Relaxed structures from a DFT study of atomic H adsorbed on bare Ni(111)

They can include metastable forms and reference structures, such as a clean host or a free molecule. Learned potentials proposed many of the starting structures, and made any amorphous part.

A slab (HNi64, net moment 50 μB), relaxed in r2SCAN+rVV10 with the first 32 atoms held:
65
Lattice="9.8011 0 0 -4.9006 8.488 0 0 0 23" pbc="T T F"
Ni 0 1.415 5
Ni 2.45 1.415 5
Ni 4.901 1.415 5
Ni 7.351 1.415 5
Ni -1.225 3.537 5
Ni 1.225 3.537 5
Ni 3.675 3.537 5
Ni 6.126 3.537 5
Ni -2.45 5.659 5
Ni 0 5.659 5
Ni 2.45 5.659 5
Ni 4.901 5.659 5
Ni -3.675 7.781 5
Ni -1.225 7.781 5
Ni 1.225 7.781 5
Ni 3.675 7.781 5
Ni 1.225 0.707 7.001
Ni 3.675 0.707 7.001
Ni 6.126 0.707 7.001
Ni 8.576 0.707 7.001
Ni 0 2.829 7.001
Ni 2.45 2.829 7.001
Ni 4.901 2.829 7.001
Ni 7.351 2.829 7.001
Ni -1.225 4.951 7.001
Ni 1.225 4.951 7.001
Ni 3.675 4.951 7.001
Ni 6.126 4.951 7.001
Ni -2.45 7.073 7.001
Ni 0 7.073 7.001
Ni 2.45 7.073 7.001
Ni 4.901 7.073 7.001
Ni -1.213 2.117 8.992
Ni 1.236 2.127 8.999
Ni 3.684 2.117 8.992
Ni 6.136 2.115 8.991
Ni -2.438 4.239 8.992
Ni 0.013 4.24 8.989
Ni 2.458 4.239 8.987
Ni 4.909 4.238 8.992
Ni -3.664 6.36 8.991
Ni -1.205 6.354 9
Ni 1.235 6.356 8.989
Ni 3.676 6.353 8.999
Ni -4.889 8.481 8.992
Ni -2.44 8.481 8.991
Ni 0.01 8.479 8.992
Ni 2.46 8.479 8.992
Ni 0.015 1.402 10.975
Ni 2.47 1.401 10.975
Ni 4.917 1.405 10.979
Ni 7.369 1.404 10.978
Ni -1.221 3.521 10.974
Ni 1.245 3.514 10.997
Ni 3.705 3.519 10.976
Ni 6.143 3.527 10.979
Ni -2.439 5.649 10.974
Ni 4.922 5.648 10.976
Ni 0.007 5.654 10.997
Ni 2.48 5.653 10.997
Ni -3.659 7.771 10.977
Ni -1.211 7.775 10.974
Ni 1.24 7.785 10.974
Ni 3.693 7.774 10.975
H 1.234 4.944 11.922

A slab (HNi64, net moment 39.2 μB), relaxed in rev-vdW-DF2 with the first 32 atoms held:
65
Lattice="9.8913 0 0 -4.9457 8.5661 0 0 0 23.2116" pbc="T T F"
Ni 0 1.428 5.046
Ni 2.472 1.428 5.046
Ni 4.946 1.428 5.046
Ni 7.419 1.428 5.046
Ni -1.236 3.57 5.046
Ni 1.236 3.57 5.046
Ni 3.709 3.57 5.046
Ni 6.182 3.57 5.046
Ni -2.473 5.711 5.046
Ni 0 5.711 5.046
Ni 2.473 5.711 5.046
Ni 4.946 5.711 5.046
Ni -3.709 7.853 5.046
Ni -1.236 7.853 5.046
Ni 1.236 7.853 5.046
Ni 3.709 7.853 5.046
Ni 1.236 0.714 7.065
Ni 3.709 0.714 7.065
Ni 6.182 0.714 7.065
Ni 8.655 0.714 7.065
Ni 0 2.855 7.065
Ni 2.472 2.855 7.065
Ni 4.946 2.855 7.065
Ni 7.419 2.855 7.065
Ni -1.236 4.997 7.065
Ni 1.236 4.997 7.065
Ni 3.709 4.997 7.065
Ni 6.182 4.997 7.065
Ni -2.473 7.138 7.065
Ni 0 7.138 7.065
Ni 2.473 7.138 7.065
Ni 4.946 7.138 7.065
Ni -1.231 2.138 9.078
Ni 1.242 2.138 9.077
Ni 3.714 2.137 9.076
Ni 6.188 2.136 9.077
Ni -2.466 4.28 9.077
Ni 0.006 4.286 9.084
Ni 2.477 4.279 9.076
Ni 4.952 4.28 9.078
Ni -3.702 6.422 9.076
Ni -1.23 6.421 9.079
Ni 1.243 6.421 9.079
Ni 3.715 6.421 9.076
Ni -4.94 8.563 9.077
Ni -2.463 8.559 9.083
Ni 0.006 8.562 9.079
Ni 2.474 8.559 9.084
Ni 0.007 1.423 11.075
Ni 2.478 1.425 11.072
Ni 4.953 1.437 11.071
Ni 7.427 1.424 11.073
Ni -1.23 3.563 11.073
Ni 1.245 3.562 11.072
Ni 3.716 3.564 11.074
Ni 6.19 3.564 11.074
Ni -2.477 5.699 11.071
Ni 0.007 5.693 11.103
Ni 2.493 5.698 11.07
Ni 4.954 5.707 11.074
Ni -3.704 7.849 11.072
Ni 3.718 7.848 11.072
Ni -1.24 7.854 11.101
Ni 1.255 7.854 11.103
H 0.01 7.132 12.011

A slab (HNi64, net moment 39.3 μB), relaxed in vdW-DF2 with the first 32 atoms held:
65
Lattice="10.2343 0 0 -5.1172 8.8632 0 0 0 24.0166" pbc="T T F"
Ni 0 1.478 5.221
Ni 2.558 1.478 5.221
Ni 5.118 1.478 5.221
Ni 7.676 1.478 5.221
Ni -1.279 3.693 5.221
Ni 1.279 3.693 5.221
Ni 3.837 3.693 5.221
Ni 6.397 3.693 5.221
Ni -2.558 5.909 5.221
Ni 0 5.909 5.221
Ni 2.558 5.909 5.221
Ni 5.118 5.909 5.221
Ni -3.837 8.125 5.221
Ni -1.279 8.125 5.221
Ni 1.279 8.125 5.221
Ni 3.837 8.125 5.221
Ni 1.279 0.738 7.31
Ni 3.837 0.738 7.31
Ni 6.397 0.738 7.31
Ni 8.955 0.738 7.31
Ni 0 2.954 7.31
Ni 2.558 2.954 7.31
Ni 5.118 2.954 7.31
Ni 7.676 2.954 7.31
Ni -1.279 5.17 7.31
Ni 1.279 5.17 7.31
Ni 3.837 5.17 7.31
Ni 6.397 5.17 7.31
Ni -2.558 7.386 7.31
Ni 0 7.386 7.31
Ni 2.558 7.386 7.31
Ni 5.118 7.386 7.31
Ni 0 0 9.391
Ni -1.279 2.216 9.392
Ni 1.279 2.215 9.391
Ni 3.837 2.214 9.39
Ni 6.398 2.213 9.39
Ni -2.556 4.431 9.39
Ni 0.001 4.44 9.401
Ni 2.557 4.431 9.389
Ni 5.118 4.432 9.391
Ni -3.836 6.648 9.39
Ni -1.278 6.647 9.393
Ni 1.28 6.647 9.394
Ni 3.838 6.648 9.389
Ni -2.552 8.858 9.401
Ni 0 8.862 9.393
Ni 2.551 8.857 9.401
Ni -0.002 1.478 11.46
Ni 2.555 1.48 11.458
Ni 5.115 1.5 11.454
Ni 7.676 1.479 11.459
Ni -1.281 3.691 11.459
Ni 1.28 3.691 11.458
Ni 3.836 3.693 11.46
Ni 6.396 3.693 11.46
Ni -2.578 5.898 11.454
Ni -0.003 5.89 11.496
Ni 2.577 5.898 11.453
Ni 5.116 5.91 11.46
Ni -3.841 8.126 11.458
Ni -1.297 8.134 11.495
Ni 1.293 8.136 11.496
Ni 3.839 8.125 11.458
H 0.005 7.383 12.367

A slab (HNi64, net moment 41.6 μB), relaxed in RPBE with the first 32 atoms held:
65
Lattice="10.0491 0 0 -5.0245 8.7028 0 0 0 23.5819" pbc="T T F"
Ni 0 1.451 5.126
Ni 2.512 1.451 5.126
Ni 5.025 1.451 5.126
Ni 7.537 1.451 5.126
Ni -1.256 3.627 5.126
Ni 1.256 3.627 5.126
Ni 3.768 3.627 5.126
Ni 6.281 3.627 5.126
Ni -2.512 5.802 5.126
Ni 0 5.802 5.126
Ni 2.512 5.802 5.126
Ni 5.025 5.802 5.126
Ni -3.768 7.978 5.126
Ni -1.256 7.978 5.126
Ni 1.256 7.978 5.126
Ni 3.768 7.978 5.126
Ni 1.256 0.725 7.178
Ni 3.768 0.725 7.178
Ni 6.281 0.725 7.178
Ni 8.793 0.725 7.178
Ni 0 2.901 7.178
Ni 2.512 2.901 7.178
Ni 5.025 2.901 7.178
Ni 7.537 2.901 7.178
Ni -1.256 5.076 7.178
Ni 1.256 5.076 7.178
Ni 3.768 5.076 7.178
Ni 6.281 5.076 7.178
Ni -2.512 7.252 7.178
Ni 0 7.252 7.178
Ni 2.512 7.252 7.178
Ni 5.025 7.252 7.178
Ni -1.248 2.171 9.22
Ni 1.264 2.17 9.219
Ni 3.776 2.169 9.218
Ni 6.289 2.169 9.219
Ni -2.503 4.346 9.219
Ni 2.519 4.346 9.218
Ni 5.033 4.347 9.219
Ni 0.008 4.354 9.226
Ni -3.758 6.523 9.218
Ni -1.247 6.522 9.219
Ni 1.265 6.522 9.219
Ni 3.777 6.522 9.218
Ni -5.016 8.698 9.219
Ni -2.499 8.694 9.226
Ni 0.008 8.697 9.219
Ni 2.514 8.693 9.226
Ni 0.012 1.443 11.243
Ni 2.523 1.444 11.24
Ni 7.55 1.444 11.241
Ni 5.036 1.458 11.239
Ni -1.244 3.617 11.241
Ni 1.269 3.617 11.24
Ni 3.781 3.618 11.243
Ni 6.294 3.618 11.243
Ni -2.512 5.787 11.239
Ni 2.539 5.786 11.239
Ni 5.037 5.795 11.243
Ni -3.758 7.971 11.24
Ni 3.782 7.97 11.24
Ni 0.013 5.786 11.274
Ni -1.251 7.974 11.272
Ni 1.276 7.973 11.274
H 0.01 7.247 12.181
